Relaxed surfaces of AsS3GeF (C2/m)

Miller indices refer to the conventional cell with roughly a = 6.0 Å, b = 10.6 Å, c = 16.6 Å, beta = 80.9°. A slab's termination, or an adsorbate's site, needn't be the most stable one. Unless it was free, the lattice is the bulk crystal's, which may come from another functional.

A (001) slab (4 As, 4 F, 4 Ge and 12 S atoms), relaxed in r2SCAN+rVV10:
24
Lattice="6.0182 0 0 3.0091 5.3198 0 0 0 28.1584" pbc="T T F"
As 4.818 1.742 6.844
As 7.827 3.578 6.844
S 2.892 1.974 8.011
S 5.902 3.346 8.011
S 5.56 0 8.086
S 1.912 0 11.067
S 4.954 1.73 11.421
S 7.963 3.589 11.421
Ge 2.853 1.709 12.098
Ge 5.862 3.611 12.098
F 2.82 1.398 13.794
F 5.829 3.922 13.794
F 6.186 1.398 14.364
F 3.177 3.922 14.364
Ge 6.153 1.709 16.06
Ge 3.143 3.611 16.06
S 4.051 1.73 16.737
S 7.061 3.589 16.737
S 1.075 0 17.091
S 3.446 0 20.073
S 6.113 1.974 20.147
S 3.104 3.346 20.147
As 4.187 1.742 21.314
As 7.196 3.578 21.314

A (001) slab (8 As, 8 F, 8 Ge and 24 S atoms), relaxed in r2SCAN+rVV10 with the first 24 atoms held:
48
Lattice="6.0182 0 0 3.0091 5.3198 0 0 0 46.3604" pbc="T T F"
As 1.895 1.705 16.051
As 4.904 3.615 16.051
S 5.961 1.965 17.158
S 2.952 3.355 17.158
S 2.615 0 17.334
S 5.053 0 20.075
S 2.059 1.725 20.477
S 5.068 3.595 20.477
Ge 5.97 1.707 21.125
Ge 2.961 3.613 21.125
F 5.887 1.399 22.812
F 2.878 3.921 22.812
F 3.162 1.399 23.549
F 6.171 3.921 23.549
Ge 3.079 1.707 25.235
Ge 6.088 3.613 25.235
S 6.99 1.725 25.884
S 3.981 3.595 25.884
S 3.996 0 26.286
S 0.416 0 29.026
S 3.088 1.965 29.203
S 6.097 3.355 29.203
As 1.136 1.705 30.309
As 4.145 3.615 30.309
F 6.207 1.58 6.589
F 3.198 3.74 6.589
Ge 6.097 1.731 8.292
Ge 3.087 3.589 8.292
S 4 1.713 8.983
S 7.009 3.607 8.983
S 1.032 0 9.282
S 3.423 0 12.214
S 6.122 1.949 12.396
S 3.112 3.371 12.396
As 4.159 1.704 13.51
As 7.168 3.616 13.51
As 4.89 1.704 32.85
As 7.899 3.616 32.85
S 2.928 1.949 33.965
S 5.937 3.371 33.965
S 5.627 0 34.146
S 1.999 0 37.078
S 5.049 1.713 37.377
S 2.04 3.607 37.377
Ge 2.953 1.731 38.068
Ge 5.962 3.589 38.068
F 2.842 1.58 39.771
F 5.851 3.74 39.771

A (001) slab (8 As, 8 F, 8 Ge and 24 S atoms), relaxed in r2SCAN+rVV10 with the first 28 atoms held:
48
Lattice="6.0182 0 0 3.0091 5.3198 0 0 0 44.7573" pbc="T T F"
F 2.856 1.399 13.711
F 5.865 3.921 13.711
F 6.149 1.399 14.448
F 3.14 3.921 14.448
Ge 6.066 1.707 16.134
Ge 3.057 3.613 16.134
S 3.959 1.725 16.783
S 6.968 3.595 16.783
S 0.965 0 17.185
S 3.403 0 19.925
S 6.075 1.965 20.102
S 3.066 3.355 20.102
As 4.123 1.705 21.208
As 7.132 3.615 21.208
As 1.895 1.705 23.549
As 4.904 3.615 23.549
S 5.961 1.965 24.656
S 2.952 3.355 24.656
S 2.615 0 24.832
S 5.053 0 27.573
S 2.059 1.725 27.975
S 5.068 3.595 27.975
Ge 5.97 1.707 28.623
Ge 2.961 3.613 28.623
F 5.887 1.399 30.309
F 2.878 3.921 30.309
F 3.162 1.399 31.047
F 6.171 3.921 31.047
As 4.906 1.743 6.774
As 7.915 3.577 6.774
S 2.982 1.975 7.943
S 5.991 3.345 7.943
S 5.649 0 8.014
S 2.013 0 10.966
S 5.048 1.718 11.367
S 2.039 3.601 11.367
Ge 2.938 1.708 12.019
Ge 5.947 3.612 12.019
Ge 3.081 1.708 32.738
Ge 6.09 3.612 32.738
S 6.988 1.718 33.39
S 3.979 3.601 33.39
S 4.005 0 33.791
S 0.37 0 36.743
S 3.036 1.975 36.814
S 6.045 3.345 36.814
As 1.112 1.743 37.983
As 4.121 3.577 37.983
